Relaxed structures: P4/nmm NaMgAs(101) on I4/mmm Sm2O2Te(101)

3 cells of NaMgAs(101) on 4 of Sm2O2Te(101), with [10-1] along [010]; the film is strained by +1.5% and −4.1% in the plane and +1.6% along its normal. The learned potential PET-MAD placed the film on the substrate, for up to three pairs of terminations. DFT then relaxed up to 6 Å on each side of the interface, with the rest of the substrate held and the rest of the film rigid, and the same atoms of each slab alone.

The interface (30 As, 30 Mg, 30 Na, 40 O, 40 Sm and 20 Te atoms), relaxed in r2SCAN+rVV10:
190
Lattice="-7.9828 0 0 0 -13.2891 0 0 0 50.4" pbc="T T F"
Sm -7.982 -12.875 7.269
Sm -3.99 -12.875 7.269
O -5.987 -11.943 7.288
O -1.995 -11.943 7.288
Sm -5.986 -6.23 7.269
Sm -1.995 -6.23 7.269
O -3.991 -5.298 7.288
O 0 -5.298 7.288
Te -3.996 -8.588 8.2
Te -0.005 -8.588 8.2
Te -5.992 -1.943 8.2
Te -2 -1.943 8.2
O -3.991 -12.14 9.226
O 0 -12.14 9.226
O -5.987 -5.495 9.226
O -1.996 -5.495 9.226
Sm -5.987 -11.12 9.4
Sm -1.996 -11.12 9.4
Sm -3.992 -4.475 9.4
Sm 0 -4.475 9.4
Sm -5.987 -7.151 10.741
Sm -1.996 -7.151 10.741
Sm -3.992 -0.506 10.741
Sm 0 -0.506 10.741
O -5.987 -12.715 11.009
O -1.995 -12.715 11.009
O -3.991 -6.07 11.009
O 0 -6.07 11.009
Te -3.991 -9.693 11.893
Te 0 -9.693 11.893
Te -5.987 -3.048 11.893
Te -1.996 -3.048 11.893
O -5.987 -6.67 12.845
O -1.996 -6.67 12.845
O -3.991 -0.025 12.845
O 0 -0.025 12.845
Sm -5.987 -12.23 13.186
Sm -1.996 -12.23 13.186
Sm -3.991 -5.586 13.186
Sm 0 -5.586 13.186
Sm -5.987 -8.354 14.407
Sm -1.996 -8.354 14.407
Sm -3.991 -1.709 14.407
Sm 0 -1.709 14.407
O -3.991 -7.27 14.748
O 0 -7.27 14.748
O -5.987 -0.625 14.748
O -1.996 -0.625 14.748
Te -3.991 -10.892 15.7
Te 0 -10.892 15.7
Te -5.987 -4.247 15.7
Te -1.996 -4.247 15.7
O -5.987 -7.869 16.652
O -1.996 -7.869 16.652
O -3.991 -1.224 16.652
O 0 -1.224 16.652
Sm -3.991 -6.785 16.993
Sm 0 -6.785 16.993
Sm -5.987 -0.14 16.993
Sm -1.996 -0.14 16.993
Sm -5.987 -9.553 18.214
Sm -1.996 -9.553 18.214
Sm -3.991 -2.908 18.214
Sm 0 -2.908 18.214
O -3.991 -8.468 18.556
O 0 -8.468 18.556
O -5.987 -1.824 18.556
O -1.996 -1.824 18.556
Te -3.991 -12.09 19.507
Te 0 -12.09 19.507
Te -5.987 -5.446 19.507
Te -1.996 -5.446 19.507
O -5.956 -9.086 20.465
O -1.95 -9.068 20.474
O -4.024 -2.434 20.452
O -0.045 -2.418 20.451
Sm -7.942 -7.996 20.794
Sm -3.961 -7.983 20.76
Sm -6.024 -1.296 20.763
Sm -2.036 -1.319 20.797
Sm -0.081 -4.053 22.03
Sm -5.912 -10.755 22.063
Sm -1.913 -10.779 22.063
Sm -4.063 -4.016 22.084
O -3.896 -9.668 22.315
O -6.077 -2.988 22.318
O -7.916 -9.654 22.41
O -2.062 -2.979 22.399
Te -4.047 -13.284 23.109
Te -5.979 -6.665 23.244
Te -0.046 -13.24 23.345
Te -1.889 -6.647 23.55
O -1.898 -10.286 24.34
O -5.825 -10.121 24.305
O -0.063 -3.488 24.265
O -4.161 -3.328 24.293
Sm -6.105 -2.224 24.429
Sm -3.89 -9.036 24.455
Sm -7.816 -9.195 24.607
Sm -2.152 -2.355 24.643
Na -4.521 -5.272 25.374
Na -5.37 -12.019 25.537
Mg -0.109 -4.904 25.551
Mg -1.867 -11.424 25.982
Mg -1.944 -6.944 26.575
As -2.962 -0.285 26.879
As -2.508 -4.525 27.082
As -7.248 -7.015 27.24
As -7.426 -11.35 27.328
As -2.994 -9.141 27.275
As -7.013 -2.698 27.323
Na -4.295 -2.536 27.677
Mg -0.545 -0.482 27.824
Mg -0.6 -9.222 28.187
Mg -0.354 -4.754 28.351
Na -5.258 -13.188 28.616
Na -5.402 -9.316 28.55
Na -4.913 -5.451 28.582
Na -2.555 -11.57 29.321
Na -2.444 -7.17 29.76
Na -2.254 -2.597 29.764
Mg -7.383 -11.45 30.017
Mg -7.064 -2.564 29.964
Mg -7.285 -7.028 30.062
As -0.495 -0.437 30.709
As -0.537 -9.208 30.858
As -0.494 -4.792 30.907
As -4.889 -11.439 31.123
As -4.871 -7.023 31.152
As -4.755 -2.595 31.17
Mg -6.108 -9.236 31.915
Mg -6.108 -4.807 31.915
Mg -6.108 -0.377 31.915
Na -2.893 -9.234 32.442
Na -2.893 -4.805 32.442
Na -2.893 -0.375 32.442
Na -0.245 -11.457 33.285
Na -0.245 -7.027 33.285
Na -0.245 -2.598 33.285
Mg -5.01 -11.447 33.814
Mg -5.01 -7.018 33.814
Mg -5.01 -2.588 33.814
As -6.303 -9.228 34.577
As -6.303 -4.798 34.577
As -6.303 -0.369 34.577
As -2.616 -11.454 34.928
As -2.616 -7.024 34.928
As -2.616 -2.594 34.928
Mg -3.911 -9.236 35.69
Mg -3.911 -4.807 35.69
Mg -3.911 -0.377 35.69
Na -0.696 -9.234 36.216
Na -0.696 -4.805 36.216
Na -0.696 -0.375 36.216
Na -6.03 -11.457 37.06
Na -6.03 -7.027 37.06
Na -6.03 -2.598 37.06
Mg -2.813 -11.447 37.589
Mg -2.813 -7.018 37.589
Mg -2.813 -2.588 37.589
As -4.106 -9.228 38.351
As -4.106 -4.798 38.351
As -4.106 -0.369 38.351
As -0.404 -11.448 38.683
As -0.404 -7.018 38.683
As -0.404 -2.588 38.683
Mg -1.701 -9.234 39.438
Mg -1.701 -4.804 39.438
Mg -1.701 -0.375 39.438
Na -6.534 -9.237 39.904
Na -6.534 -4.808 39.904
Na -6.534 -0.378 39.904
Na -3.891 -11.449 40.817
Na -3.891 -7.019 40.817
Na -3.891 -2.589 40.817
Mg -0.632 -11.448 41.38
Mg -0.632 -7.018 41.38
Mg -0.632 -2.589 41.38
As -1.915 -9.232 42.053
As -1.915 -4.802 42.053
As -1.915 -0.373 42.053
As -6.244 -11.449 42.677
As -6.244 -7.02 42.677
As -6.244 -2.59 42.677
Mg -7.539 -9.235 43.146
Mg -7.539 -4.805 43.146
Mg -7.539 -0.375 43.146
Na -4.369 -9.233 43.45
Na -4.369 -4.804 43.45
Na -4.369 -0.374 43.45

The strained slab of P4/nmm NaMgAs(101) alone (30 As, 30 Mg and 30 Na atoms), relaxed in r2SCAN+rVV10:
90
Lattice="-7.9828 0 0 0 -13.2891 0 0 0 30.72" pbc="T T F"
Na -4.533 -11.466 6.629
Na -4.533 -7.036 6.631
Na -4.533 -2.608 6.63
Mg -1.359 -11.469 6.956
Mg -1.359 -7.039 6.957
Mg -1.359 -2.61 6.955
As -2.657 -9.254 7.422
As -2.657 -4.824 7.421
As -2.656 -0.395 7.417
As -6.984 -11.47 8.033
As -6.984 -7.04 8.033
As -6.984 -2.61 8.034
Mg -0.273 -9.255 8.704
Mg -0.273 -4.825 8.704
Mg -0.274 -0.396 8.704
Na -5.006 -9.255 9.279
Na -5 -4.825 9.287
Na -5.003 -0.396 9.279
Na -2.373 -11.467 10.212
Na -2.371 -7.049 10.211
Na -2.372 -2.615 10.212
Mg -7.194 -11.472 10.659
Mg -7.194 -7.041 10.659
Mg -7.194 -2.612 10.659
As -0.51 -9.256 11.412
As -0.511 -4.827 11.412
As -0.511 -0.397 11.412
As -4.796 -11.472 11.771
As -4.795 -7.042 11.771
As -4.795 -2.612 11.771
Mg -6.094 -9.258 12.53
Mg -6.094 -4.829 12.53
Mg -6.094 -0.399 12.53
Na -2.879 -9.256 13.057
Na -2.879 -4.827 13.057
Na -2.879 -0.397 13.057
Na -0.231 -11.479 13.9
Na -0.231 -7.049 13.9
Na -0.231 -2.62 13.9
Mg -4.996 -11.469 14.429
Mg -4.996 -7.039 14.429
Mg -4.996 -2.61 14.429
As -6.289 -9.25 15.192
As -6.289 -4.82 15.192
As -6.289 -0.391 15.192
As -2.602 -11.475 15.543
As -2.602 -7.046 15.543
As -2.602 -2.616 15.543
Mg -3.897 -9.258 16.305
Mg -3.897 -4.829 16.305
Mg -3.897 -0.399 16.305
Na -0.682 -9.256 16.831
Na -0.682 -4.827 16.831
Na -0.682 -0.397 16.831
Na -6.017 -11.479 17.675
Na -6.017 -7.049 17.675
Na -6.017 -2.62 17.675
Mg -2.799 -11.469 18.203
Mg -2.799 -7.039 18.203
Mg -2.799 -2.61 18.203
As -4.092 -9.25 18.966
As -4.092 -4.82 18.966
As -4.092 -0.391 18.966
As -0.391 -11.47 19.298
As -0.391 -7.04 19.298
As -0.391 -2.61 19.298
Mg -1.687 -9.256 20.053
Mg -1.687 -4.826 20.053
Mg -1.687 -0.396 20.053
Na -6.52 -9.259 20.518
Na -6.52 -4.83 20.518
Na -6.52 -0.4 20.518
Na -3.877 -11.47 21.432
Na -3.877 -7.041 21.432
Na -3.877 -2.611 21.432
Mg -0.618 -11.47 21.995
Mg -0.618 -7.04 21.995
Mg -0.618 -2.611 21.995
As -1.901 -9.254 22.668
As -1.901 -4.824 22.668
As -1.901 -0.395 22.668
As -6.23 -11.471 23.292
As -6.23 -7.042 23.292
As -6.23 -2.612 23.292
Mg -7.525 -9.257 23.761
Mg -7.525 -4.827 23.761
Mg -7.525 -0.397 23.761
Na -4.355 -9.255 24.065
Na -4.355 -4.825 24.065
Na -4.355 -0.396 24.065
